Relaxed surfaces of Pt3Pd2 (I4/mmm)

Miller indices refer to the conventional cell with roughly a = 2.8 Å, c = 19.6 Å. A slab's termination, or an adsorbate's site, needn't be the most stable one. Unless it was free, the lattice is the bulk crystal's, which may come from another functional.

A (105) slab (8 Pd and 12 Pt atoms, net moment 5.2 μB), relaxed in r2SCAN:
20
Lattice="2.7734 0 0 -1.3867 12.0371 0 0 0 21.0876" pbc="T T F"
Pd 1.386 0.769 7.101
Pd -0.001 7.946 7.1
Pt -0.001 3.179 7.18
Pt 1.385 5.539 7.172
Pt 1.385 10.354 7.181
Pt 0 1.596 9.409
Pd 0 6.422 9.424
Pt 1.387 8.806 9.421
Pd -0.001 11.229 9.389
Pt 1.387 4.024 9.473
Pt 0 0.026 11.614
Pt 1.387 2.453 11.678
Pd 0.001 4.857 11.698
Pt 1.387 7.281 11.666
Pd 0 9.664 11.663
Pt 1.388 0.871 13.908
Pt 1.388 5.732 13.906
Pt 1.388 10.548 13.915
Pd 0.001 3.281 13.986
Pd 0.001 8.141 13.988

A (105) slab with H added as an adsorbate (1 H, 24 Pd and 36 Pt atoms, net moment 14.9 μB), relaxed in r2SCAN with the first 30 atoms held:
61
Lattice="8.3201 0 0 -1.3867 12.0371 0 0 0 21.0876" pbc="T T F"
Pd 1.386 0.769 5.851
Pd 4.159 0.769 5.851
Pd 6.933 0.769 5.851
Pt -0.001 3.179 5.93
Pt 2.772 3.179 5.93
Pt 5.545 3.179 5.93
Pt 1.385 5.539 5.922
Pt 4.159 5.539 5.922
Pt 6.932 5.539 5.922
Pd -0.001 7.946 5.85
Pd 2.772 7.946 5.85
Pd 5.546 7.946 5.85
Pt 1.385 10.354 5.931
Pt 4.158 10.354 5.931
Pt 6.932 10.354 5.931
Pd -0.001 11.229 8.139
Pd 2.773 11.229 8.139
Pd 5.546 11.229 8.139
Pt 0 1.596 8.159
Pt 2.773 1.596 8.159
Pt 5.547 1.596 8.159
Pt 1.387 4.024 8.223
Pt 4.16 4.024 8.223
Pt 6.933 4.024 8.223
Pd 0 6.422 8.174
Pd 2.773 6.422 8.174
Pd 5.547 6.422 8.174
Pt 1.387 8.806 8.171
Pt 4.16 8.806 8.171
Pt 6.933 8.806 8.171
Pt 0.002 0.026 10.36
Pt 2.773 0.027 10.359
Pt 5.547 0.028 10.359
Pt 1.387 2.459 10.427
Pt 4.161 2.461 10.426
Pt 6.935 2.459 10.427
Pt 1.387 7.28 10.426
Pt 4.161 7.28 10.417
Pt 6.935 7.28 10.426
Pd 0 9.658 10.416
Pd 2.773 9.664 10.409
Pd 5.548 9.664 10.409
Pd 0.001 4.867 10.467
Pd 2.771 4.864 10.452
Pd 5.551 4.864 10.452
Pt 1.394 0.868 12.658
Pt 4.164 0.868 12.656
Pt 6.934 0.869 12.657
Pd 0.004 3.252 12.736
Pd 2.779 3.27 12.734
Pd 5.547 3.271 12.734
Pt 1.44 5.712 12.696
Pt 4.164 5.731 12.661
Pt 6.888 5.712 12.696
Pd 2.789 8.156 12.735
Pd 5.541 8.157 12.735
Pt 1.393 10.555 12.662
Pt 4.164 10.554 12.661
Pt 6.933 10.555 12.663
Pd 0.005 8.179 12.758
H 0.003 6.352 13.538

A (105) slab with H added as an adsorbate (1 H, 24 Pd and 36 Pt atoms, net moment 15.1 μB), relaxed in r2SCAN with the first 30 atoms held:
61
Lattice="8.3201 0 0 -1.3867 12.0371 0 0 0 21.0876" pbc="T T F"
Pd 1.386 0.769 5.851
Pd 4.159 0.769 5.851
Pd 6.933 0.769 5.851
Pt -0.001 3.179 5.93
Pt 2.772 3.179 5.93
Pt 5.545 3.179 5.93
Pt 1.385 5.539 5.922
Pt 4.159 5.539 5.922
Pt 6.932 5.539 5.922
Pd -0.001 7.946 5.85
Pd 2.772 7.946 5.85
Pd 5.546 7.946 5.85
Pt 1.385 10.354 5.931
Pt 4.158 10.354 5.931
Pt 6.932 10.354 5.931
Pd -0.001 11.229 8.139
Pd 2.773 11.229 8.139
Pd 5.546 11.229 8.139
Pt 0 1.596 8.159
Pt 2.773 1.596 8.159
Pt 5.547 1.596 8.159
Pt 1.387 4.024 8.223
Pt 4.16 4.024 8.223
Pt 6.933 4.024 8.223
Pd 0 6.422 8.174
Pd 2.773 6.422 8.174
Pd 5.547 6.422 8.174
Pt 1.387 8.806 8.171
Pt 4.16 8.806 8.171
Pt 6.933 8.806 8.171
Pt 0.001 0.031 10.374
Pt 2.767 0.033 10.368
Pt 5.555 0.034 10.368
Pt 1.384 2.457 10.442
Pt 4.161 2.456 10.427
Pt 6.937 2.457 10.442
Pd 0 4.853 10.447
Pd 2.773 4.858 10.441
Pd 5.547 4.858 10.441
Pt 1.387 7.276 10.412
Pt 4.16 7.278 10.412
Pt 6.935 7.275 10.413
Pd 0 9.661 10.407
Pd 2.773 9.666 10.407
Pd 5.546 9.662 10.407
Pt 1.426 0.85 12.702
Pt 6.901 0.85 12.702
Pt 4.163 0.865 12.655
Pd 2.788 3.293 12.729
Pd 5.537 3.294 12.729
Pt 1.393 5.733 12.653
Pt 4.163 5.732 12.653
Pt 6.932 5.732 12.654
Pd 0.006 8.129 12.728
Pd 2.777 8.131 12.727
Pd 5.548 8.131 12.728
Pt 1.39 10.529 12.657
Pt 4.16 10.529 12.657
Pt 6.936 10.514 12.652
Pd 0.004 3.328 12.768
H 0.001 1.546 13.547

A (105) slab with H added as an adsorbate (1 H, 24 Pd and 36 Pt atoms, net moment 15.2 μB), relaxed in r2SCAN with the first 30 atoms held:
61
Lattice="8.3201 0 0 -1.3867 12.0371 0 0 0 21.0876" pbc="T T F"
Pd 1.386 0.769 5.851
Pd 4.159 0.769 5.851
Pd 6.933 0.769 5.851
Pt -0.001 3.179 5.93
Pt 2.772 3.179 5.93
Pt 5.545 3.179 5.93
Pt 1.385 5.539 5.922
Pt 4.159 5.539 5.922
Pt 6.932 5.539 5.922
Pd -0.001 7.946 5.85
Pd 2.772 7.946 5.85
Pd 5.546 7.946 5.85
Pt 1.385 10.354 5.931
Pt 4.158 10.354 5.931
Pt 6.932 10.354 5.931
Pd -0.001 11.229 8.139
Pd 2.773 11.229 8.139
Pd 5.546 11.229 8.139
Pt 0 1.596 8.159
Pt 2.773 1.596 8.159
Pt 5.547 1.596 8.159
Pt 1.387 4.024 8.223
Pt 4.16 4.024 8.223
Pt 6.933 4.024 8.223
Pd 0 6.422 8.174
Pd 2.773 6.422 8.174
Pd 5.547 6.422 8.174
Pt 1.387 8.806 8.171
Pt 4.16 8.806 8.171
Pt 6.933 8.806 8.171
Pt 0 0.021 10.359
Pt 2.775 0.02 10.359
Pt 5.547 0.025 10.359
Pt 1.388 2.449 10.436
Pt 4.156 2.455 10.433
Pt 6.94 2.455 10.433
Pd 5.548 4.852 10.443
Pt 1.388 7.265 10.425
Pt 4.161 7.271 10.416
Pt 6.935 7.272 10.415
Pd 0.002 9.652 10.41
Pd 2.773 9.653 10.408
Pd 5.547 9.656 10.407
Pd 0.005 4.852 10.464
Pd 2.771 4.852 10.464
Pt 1.392 0.831 12.655
Pt 4.166 0.846 12.655
Pt 6.934 0.849 12.656
Pd 5.551 3.264 12.733
Pt 1.392 5.737 12.714
Pt 4.184 5.723 12.658
Pt 6.918 5.725 12.658
Pd 0.004 8.122 12.731
Pd 2.778 8.124 12.73
Pd 5.552 8.132 12.733
Pt 1.394 10.524 12.658
Pt 4.165 10.527 12.656
Pt 6.932 10.528 12.657
Pd -0.017 3.237 12.772
Pd 2.798 3.237 12.772
H 1.389 4.214 13.539

A (105) slab with S added as an adsorbate (24 Pd, 36 Pt and 1 S atoms, net moment 13.3 μB), relaxed in r2SCAN with the first 30 atoms held:
61
Lattice="8.3201 0 0 -1.3867 12.0371 0 0 0 21.0876" pbc="T T F"
Pd 1.386 0.769 5.851
Pd 4.159 0.769 5.851
Pd 6.933 0.769 5.851
Pt -0.001 3.179 5.93
Pt 2.772 3.179 5.93
Pt 5.545 3.179 5.93
Pt 1.385 5.539 5.922
Pt 4.159 5.539 5.922
Pt 6.932 5.539 5.922
Pd -0.001 7.946 5.85
Pd 2.772 7.946 5.85
Pd 5.546 7.946 5.85
Pt 1.385 10.354 5.931
Pt 4.158 10.354 5.931
Pt 6.932 10.354 5.931
Pd -0.001 11.229 8.139
Pd 2.773 11.229 8.139
Pd 5.546 11.229 8.139
Pt 0 1.596 8.159
Pt 2.773 1.596 8.159
Pt 5.547 1.596 8.159
Pt 1.387 4.024 8.223
Pt 4.16 4.024 8.223
Pt 6.933 4.024 8.223
Pd 0 6.422 8.174
Pd 2.773 6.422 8.174
Pd 5.547 6.422 8.174
Pt 1.387 8.806 8.171
Pt 4.16 8.806 8.171
Pt 6.933 8.806 8.171
Pt 0.002 0.028 10.358
Pt 2.772 0.028 10.354
Pt 5.547 0.034 10.353
Pt 1.387 2.464 10.426
Pt 4.16 2.473 10.416
Pt 6.935 2.466 10.424
Pt 1.386 7.281 10.429
Pt 4.161 7.29 10.418
Pt 6.936 7.281 10.427
Pd 0 9.647 10.446
Pd 2.771 9.668 10.408
Pd 5.55 9.668 10.409
Pd 0.001 4.873 10.479
Pd 2.759 4.877 10.474
Pd 5.562 4.878 10.474
Pt 4.167 0.876 12.647
Pt 1.395 0.872 12.658
Pt 6.929 0.874 12.656
Pd 0.003 3.224 12.741
Pd 2.788 3.248 12.739
Pd 5.54 3.245 12.74
Pt 1.505 5.661 12.748
Pt 4.162 5.726 12.661
Pt 6.82 5.663 12.746
Pd 2.794 8.179 12.73
Pd 5.533 8.178 12.731
Pt 1.402 10.585 12.666
Pt 4.164 10.566 12.659
Pt 6.925 10.585 12.668
Pd 0.004 8.228 12.794
S 0.001 6.439 14.193

A (105) slab with S added as an adsorbate (24 Pd, 36 Pt and 1 S atoms, net moment 13.3 μB), relaxed in r2SCAN with the first 30 atoms held:
61
Lattice="8.3201 0 0 -1.3867 12.0371 0 0 0 21.0876" pbc="T T F"
Pd 1.386 0.769 5.851
Pd 4.159 0.769 5.851
Pd 6.933 0.769 5.851
Pt -0.001 3.179 5.93
Pt 2.772 3.179 5.93
Pt 5.545 3.179 5.93
Pt 1.385 5.539 5.922
Pt 4.159 5.539 5.922
Pt 6.932 5.539 5.922
Pd -0.001 7.946 5.85
Pd 2.772 7.946 5.85
Pd 5.546 7.946 5.85
Pt 1.385 10.354 5.931
Pt 4.158 10.354 5.931
Pt 6.932 10.354 5.931
Pd -0.001 11.229 8.139
Pd 2.773 11.229 8.139
Pd 5.546 11.229 8.139
Pt 0 1.596 8.159
Pt 2.773 1.596 8.159
Pt 5.547 1.596 8.159
Pt 1.387 4.024 8.223
Pt 4.16 4.024 8.223
Pt 6.933 4.024 8.223
Pd 0 6.422 8.174
Pd 2.773 6.422 8.174
Pd 5.547 6.422 8.174
Pt 1.387 8.806 8.171
Pt 4.16 8.806 8.171
Pt 6.933 8.806 8.171
Pt 0 0.017 10.355
Pt 2.771 0.023 10.352
Pt 5.548 0.025 10.354
Pt 1.376 2.452 10.439
Pt 4.16 2.458 10.416
Pt 6.944 2.453 10.44
Pt 1.385 7.267 10.445
Pt 4.159 7.279 10.416
Pt 6.934 7.267 10.445
Pd 0 9.647 10.402
Pd 2.77 9.654 10.404
Pd 5.548 9.652 10.405
Pd 0 4.861 10.48
Pd 2.768 4.865 10.465
Pd 5.552 4.865 10.465
Pt 4.158 0.841 12.649
Pt 4.157 10.533 12.649
Pt 1.399 0.826 12.655
Pt 6.926 0.826 12.655
Pd 2.796 3.229 12.728
Pd 5.528 3.227 12.727
Pt 4.162 5.722 12.665
Pd 0.001 8.171 12.74
Pd 2.784 8.161 12.744
Pd 5.538 8.159 12.744
Pt 1.394 10.529 12.654
Pt 6.932 10.534 12.656
Pd 0.002 3.194 12.819
Pt 1.495 5.747 12.753
Pt 6.828 5.751 12.756
S 0.002 4.988 14.211

A (105) slab with S added as an adsorbate (24 Pd, 36 Pt and 1 S atoms, net moment 13.6 μB), relaxed in r2SCAN with the first 30 atoms held:
61
Lattice="8.3201 0 0 -1.3867 12.0371 0 0 0 21.0876" pbc="T T F"
Pd 1.386 0.769 5.851
Pd 4.159 0.769 5.851
Pd 6.933 0.769 5.851
Pt -0.001 3.179 5.93
Pt 2.772 3.179 5.93
Pt 5.545 3.179 5.93
Pt 1.385 5.539 5.922
Pt 4.159 5.539 5.922
Pt 6.932 5.539 5.922
Pd -0.001 7.946 5.85
Pd 2.772 7.946 5.85
Pd 5.546 7.946 5.85
Pt 1.385 10.354 5.931
Pt 4.158 10.354 5.931
Pt 6.932 10.354 5.931
Pd -0.001 11.229 8.139
Pd 2.773 11.229 8.139
Pd 5.546 11.229 8.139
Pt 0 1.596 8.159
Pt 2.773 1.596 8.159
Pt 5.547 1.596 8.159
Pt 1.387 4.024 8.223
Pt 4.16 4.024 8.223
Pt 6.933 4.024 8.223
Pd 0 6.422 8.174
Pd 2.773 6.422 8.174
Pd 5.547 6.422 8.174
Pt 1.387 8.806 8.171
Pt 4.16 8.806 8.171
Pt 6.933 8.806 8.171
Pt 0.001 0.019 10.357
Pt 2.78 0.022 10.386
Pt 5.541 0.021 10.388
Pt 1.389 2.446 10.429
Pt 6.933 2.446 10.428
Pd 0.001 4.848 10.434
Pd 2.779 4.834 10.436
Pd 5.544 4.834 10.434
Pt 1.389 7.271 10.41
Pt 4.16 7.268 10.41
Pt 6.933 7.277 10.399
Pd 0.015 9.669 10.443
Pd 2.774 9.664 10.438
Pd 5.533 9.668 10.442
Pt 4.161 2.409 10.47
Pt 1.357 0.877 12.645
Pt 6.972 0.879 12.645
Pt 1.39 5.681 12.65
Pt 6.937 5.683 12.646
Pd 0.004 3.284 12.739
Pt 4.167 5.685 12.651
Pd -0.013 8.044 12.734
Pd 2.777 8.039 12.728
Pd 5.568 8.048 12.734
Pt 1.283 10.427 12.737
Pt 4.271 10.428 12.738
Pt 6.936 10.502 12.668
Pt 4.164 0.956 12.759
Pd 2.765 3.291 12.753
Pd 5.564 3.293 12.751
S 2.776 11.252 14.191
